Relaxed point defects in HfTiC2 (R-3m)

Each is one defect in a periodic cell, named by the atoms that it adds and removes. Nearby atoms may have rearranged, and its site needn't be the most stable one. Unless it was free, the lattice is the bulk crystal's, which may come from another functional.

One interstitial H atom (C26HHf13Ti13), relaxed in r2SCAN with the lattice free:
53
Lattice="-4.7824 -4.6019 5.1743 -6.3766 1.8408 -5.1743 -9.5649 -9.2038 -5.1743" pbc="T T T"
C -14.336 -6.443 -8.996
Ti -14.257 -8.232 -7.758
Ti -12.742 -5.511 -7.77
C -17.545 -10.132 -6.533
C -12.746 -7.36 -6.535
C -11.158 -4.603 -6.532
C -9.565 -1.847 -6.53
Hf -15.941 -9.205 -5.194
Hf -12.757 -9.203 -5.183
Hf -14.346 -6.441 -5.175
Hf -11.157 -6.44 -5.173
Hf -9.569 -3.683 -5.173
Hf -7.982 -0.929 -5.182
C -6.376 -0.002 -3.871
C -15.935 -11.043 -3.826
C -14.352 -8.281 -3.826
C -11.168 -8.281 -3.821
C -12.755 -5.525 -3.822
C -9.562 -5.525 -3.822
C -7.969 -2.773 -3.821
H -6.376 -0.002 -2.739
Ti -14.363 -10.123 -2.596
Ti -11.25 -10.074 -2.583
Ti -15.935 -7.38 -2.596
Ti -12.765 -7.353 -2.593
Ti -9.565 -7.364 -2.585
Ti -11.158 -4.603 -2.582
Ti -7.974 -4.62 -2.593
Ti -6.375 -1.947 -2.583
Ti -9.564 -1.843 -2.585
C -14.35 -11.964 -1.355
C -12.76 -9.202 -1.361
C -9.564 -9.194 -1.359
C -11.158 -6.439 -1.351
C -7.966 -6.442 -1.355
C -9.569 -3.685 -1.351
C -6.375 -3.691 -1.361
C -4.772 -0.928 -1.359
Hf -14.347 -13.794 -0.008
Hf -12.756 -11.047 -0.001
Hf -11.159 -8.29 -0.008
Hf -9.552 -5.53 -0.008
Hf -6.374 -5.527 0.002
Hf -7.966 -2.76 -0.008
Hf -4.78 -2.765 -0.001
C -11.159 -10.133 1.348
C -9.569 -7.374 1.353
C -7.962 -4.597 1.353
C -4.782 -4.601 1.352
C -3.194 -1.834 1.353
Ti -7.969 -6.444 2.59
Ti -6.359 -3.678 2.581
C -6.372 -5.527 3.824

One interstitial F atom (C32FHf16Ti16), relaxed in r2SCAN with the lattice free:
65
Lattice="-6.3831 -3.7436 -5.16 -0.0482 -7.3979 5.1558 -12.8272 -7.4461 5.206" pbc="T T T"
C -6.32 -5.506 -3.803
C -9.485 -5.593 -3.599
Ti -7.63 -4.477 -2.659
C -9.219 -5.69 -2.171
C -8.105 -6.384 -1.456
Hf -7.99 -8.315 0.014
Hf -4.796 -8.291 0.016
Hf -6.386 -5.505 0.033
Hf -15.966 -11.094 0.066
Hf -12.772 -11.097 0.051
Hf -9.578 -11.085 0.079
Hf -11.207 -8.35 0.054
C -15.976 -12.959 1.403
C -12.771 -12.963 1.421
C -14.369 -10.189 1.421
C -7.968 -10.124 1.383
C -4.778 -10.13 1.371
C -9.59 -7.377 1.381
C -6.403 -7.367 1.363
C -3.194 -7.387 1.378
C -4.803 -4.649 1.363
C -1.607 -4.614 1.374
C -11.172 -10.202 1.455
Ti -19.176 -14.865 2.634
Ti -15.996 -14.824 2.641
Ti -11.334 -12.126 2.626
Ti -17.519 -12.019 2.65
Ti -12.764 -9.268 2.645
Ti -6.374 -9.184 2.614
Ti -3.197 -9.211 2.619
Ti -9.578 -9.042 2.572
Ti -4.807 -6.489 2.616
Ti -7.964 -6.425 2.636
Ti -3.258 -3.946 2.575
Ti -12.817 -14.836 2.657
Ti -14.414 -12.022 2.659
C -19.212 -16.664 3.868
C -16.014 -16.658 3.862
C -11.325 -13.97 3.89
C -17.621 -13.898 3.874
C -14.423 -13.901 3.869
C -15.981 -11.112 3.896
C -12.77 -11.111 3.887
C -6.382 -11.04 3.867
C -11.16 -8.306 3.868
C -7.998 -8.287 3.864
C -4.786 -8.302 3.88
C -3.208 -5.568 3.871
C -6.407 -5.542 3.862
F -9.565 -10.784 3.989
Hf -19.188 -18.499 5.182
Hf -14.428 -15.747 5.227
Hf -16.01 -13 5.205
Hf -12.832 -12.965 5.229
Hf -14.378 -10.196 5.216
Hf -4.798 -10.159 5.204
Hf -9.684 -12.998 5.269
Hf -11.248 -10.11 5.292
Hf -7.929 -10.078 5.299
C -8.064 -11.999 6.519
C -12.835 -14.815 6.582
C -11.226 -12.001 6.556
Ti -14.421 -13.934 7.8
Ti -11.254 -13.846 7.811
C -14.432 -15.731 9.062

One interstitial He atom (C32HeHf16Ti16), relaxed in r2SCAN with the lattice free:
65
Lattice="6.3844 3.686 5.1825 -6.3845 3.6861 5.1825 -12.7689 -7.3719 5.1825" pbc="T T T"
C -3.196 -1.816 1.342
C -1.611 0.928 1.342
Ti -1.686 -0.858 2.54
C -4.797 -2.759 3.813
C -3.2 0.016 3.81
C 0.002 0.133 3.839
Hf -7.972 -4.601 5.172
Hf -6.383 -1.843 5.157
Hf -3.193 -1.839 5.168
Hf -4.792 0.935 5.17
Hf -1.59 0.938 5.168
Hf 1.593 0.938 5.168
C -12.767 -3.669 6.53
C -9.565 -3.681 6.532
C -6.383 -3.683 6.523
C -11.176 -0.914 6.53
C -7.967 -0.923 6.525
C -4.798 -0.924 6.525
C -1.588 -0.914 6.529
C -6.383 1.854 6.476
C -3.185 1.87 6.525
C 0.002 1.864 6.532
C -4.77 4.614 6.525
C -1.588 4.622 6.523
C 1.591 4.622 6.523
Ti -6.383 -0.094 7.723
Ti -4.696 2.828 7.723
Ti -12.767 -5.512 7.782
Ti -9.562 -5.507 7.757
Ti -11.168 -2.756 7.769
Ti -7.982 -2.77 7.757
Ti -9.581 0.008 7.782
Ti -3.186 0.008 7.782
Ti 0.002 0.014 7.769
Ti -1.578 2.781 7.757
Ti 1.582 2.781 7.757
He -6.379 1.852 8.555
C -14.364 -4.585 8.995
C -11.17 -4.585 8.995
C -7.979 -4.597 8.992
C -12.767 -1.832 8.999
C -9.584 -1.839 8.995
C -6.383 -1.843 8.992
C -8.085 0.871 9.022
C -4.678 0.869 9.022
C -1.584 0.927 8.995
C -3.181 3.702 8.992
C 0.002 3.696 8.992
Hf -15.95 -3.67 10.34
Hf -9.584 -3.67 10.34
Hf -12.767 -3.668 10.354
Hf -6.383 -3.681 10.352
Hf -11.177 -0.914 10.354
Hf -7.986 -0.91 10.35
Hf -4.779 -0.91 10.35
Hf -3.188 1.847 10.35
Hf -6.383 1.854 10.417
Hf -1.589 4.621 10.352
C -9.584 0.005 11.714
Ti -12.767 -1.832 12.942
Ti -9.588 -1.821 12.94
Ti -11.168 0.916 12.94
Ti -7.982 0.93 12.951
C -11.171 -0.911 14.174
C -9.566 1.847 14.178

One interstitial N atom (C32Hf16NTi16), relaxed in r2SCAN with the lattice free:
65
Lattice="6.4155 3.6586 5.1548 -6.4155 3.6586 5.1547 -12.8309 -7.3741 5.1953" pbc="T T T"
C -1.516 0.958 1.366
C -3.205 -1.681 1.588
C -3.205 -0.441 2.331
Ti 3.21 1.844 2.619
N -3.205 -0.115 3.687
C -4.852 -2.758 3.865
Hf -12.807 -7.359 5.211
Hf -11.21 -4.61 5.224
Hf -8.031 -4.61 5.224
Hf -6.443 -1.869 5.246
Hf -9.621 -1.841 5.227
Hf -8.001 0.922 5.206
Hf -4.831 0.906 5.196
Hf -1.579 0.906 5.196
Hf 1.591 0.922 5.206
Hf -3.205 3.662 5.184
C -4.798 -0.939 6.534
C -1.612 -0.939 6.534
C -6.341 1.798 6.524
C -3.205 1.798 6.513
C -0.069 1.798 6.524
C -4.791 4.58 6.539
C -1.619 4.58 6.54
C 1.522 4.616 6.521
C -12.814 -3.696 6.577
C -9.621 -3.694 6.581
C -6.427 -3.696 6.577
C -11.212 -0.918 6.574
C -8.029 -0.918 6.574
Ti -12.817 -5.526 7.793
Ti -14.431 -2.775 7.802
Ti -11.228 -2.787 7.8
Ti -8.013 -2.787 7.8
Ti -4.81 -2.775 7.802
Ti -12.864 -0.06 7.808
Ti -9.621 -0.066 7.827
Ti -6.377 -0.06 7.808
Ti -3.205 -0.027 7.782
Ti -7.676 2.653 7.804
Ti -4.75 2.735 7.782
Ti -1.66 2.735 7.782
Ti 1.266 2.653 7.804
C -14.45 -4.636 9.015
C -12.845 -1.863 9.021
C -6.396 -1.863 9.021
C -9.621 -1.843 9.023
C -7.974 0.901 9.02
C -4.786 0.882 9.023
C -1.624 0.882 9.023
C -6.351 3.649 9.037
C -0.059 3.649 9.037
C -3.205 3.673 9.041
C -11.215 -4.604 9.051
C -8.026 -4.604 9.051
Hf -12.849 -3.7 10.366
Hf -9.621 -3.651 10.365
Hf -11.238 -0.948 10.374
Hf -8.003 -0.948 10.374
Hf -9.621 1.763 10.386
Hf -6.382 1.789 10.4
C -9.621 -0.03 11.714
Ti -12.84 -1.868 12.948
Ti -9.621 -1.793 12.909
C -11.207 -0.977 14.17
C -9.621 1.786 14.176

One interstitial B atom (BC32Hf16Ti16), relaxed in r2SCAN with the lattice free:
65
Lattice="6.4 3.6512 5.1942 -6.3974 3.6935 5.1609 -12.7594 -7.3259 5.1609" pbc="T T T"
C 1.585 0.906 1.386
C -3.147 -1.656 1.456
C -1.731 0.797 1.456
B -2.919 -0.153 2.15
Ti -6.4 -3.666 2.609
Ti 0.003 1.833 2.629
C -3.165 -0.011 3.705
C -4.801 -2.736 3.832
Hf -11.176 -4.582 5.195
Hf -7.987 -4.573 5.186
Hf -9.574 -1.807 5.195
Hf -6.395 -1.828 5.197
Hf -4.783 0.924 5.168
Hf -1.582 0.916 5.185
Hf 1.611 0.926 5.22
Hf -7.983 0.952 5.186
Hf -6.408 3.681 5.186
Hf -3.206 3.695 5.197
C -12.78 -3.672 6.545
C -9.575 -3.656 6.539
C -6.389 -3.655 6.547
C -11.164 -0.873 6.545
C -7.981 -0.889 6.547
C -4.77 -0.917 6.533
C -1.582 -0.925 6.545
C -6.32 1.811 6.522
C -3.183 1.833 6.533
C -0.016 1.832 6.544
C -1.621 4.603 6.547
Ti -14.376 -2.707 7.77
Ti -11.187 -2.725 7.754
Ti -7.965 -2.745 7.762
Ti -4.785 -2.734 7.789
Ti -9.575 0.017 7.79
Ti -6.327 -0.048 7.794
Ti -3.176 -0.004 7.782
Ti -4.713 2.747 7.794
Ti 1.427 2.729 7.8
Ti -1.617 2.754 7.789
Ti -3.197 5.513 7.762
Ti -7.625 2.564 7.878
C -14.382 -4.557 8.993
C -11.194 -4.58 8.988
C -7.977 -4.579 9.009
C -12.789 -1.801 8.988
C -9.584 -1.791 8.988
C -6.378 -1.844 9.035
C -3.177 -1.838 9.025
C -4.75 0.905 9.031
C -1.588 0.914 9.025
C -3.184 3.689 9.035
C -0.016 3.673 9.031
C -7.938 0.885 9.05
C -6.327 3.675 9.05
Hf -9.617 -3.632 10.223
Hf -12.787 -3.641 10.347
Hf -11.194 -0.882 10.347
Hf -9.573 1.849 10.346
Hf -7.986 -0.922 10.381
Hf -6.34 1.822 10.424
C -11.23 -2.701 11.687
C -9.584 0.034 11.705
Ti -12.777 -1.807 12.933
Ti -9.639 -1.664 12.961
C -11.178 -0.887 14.192
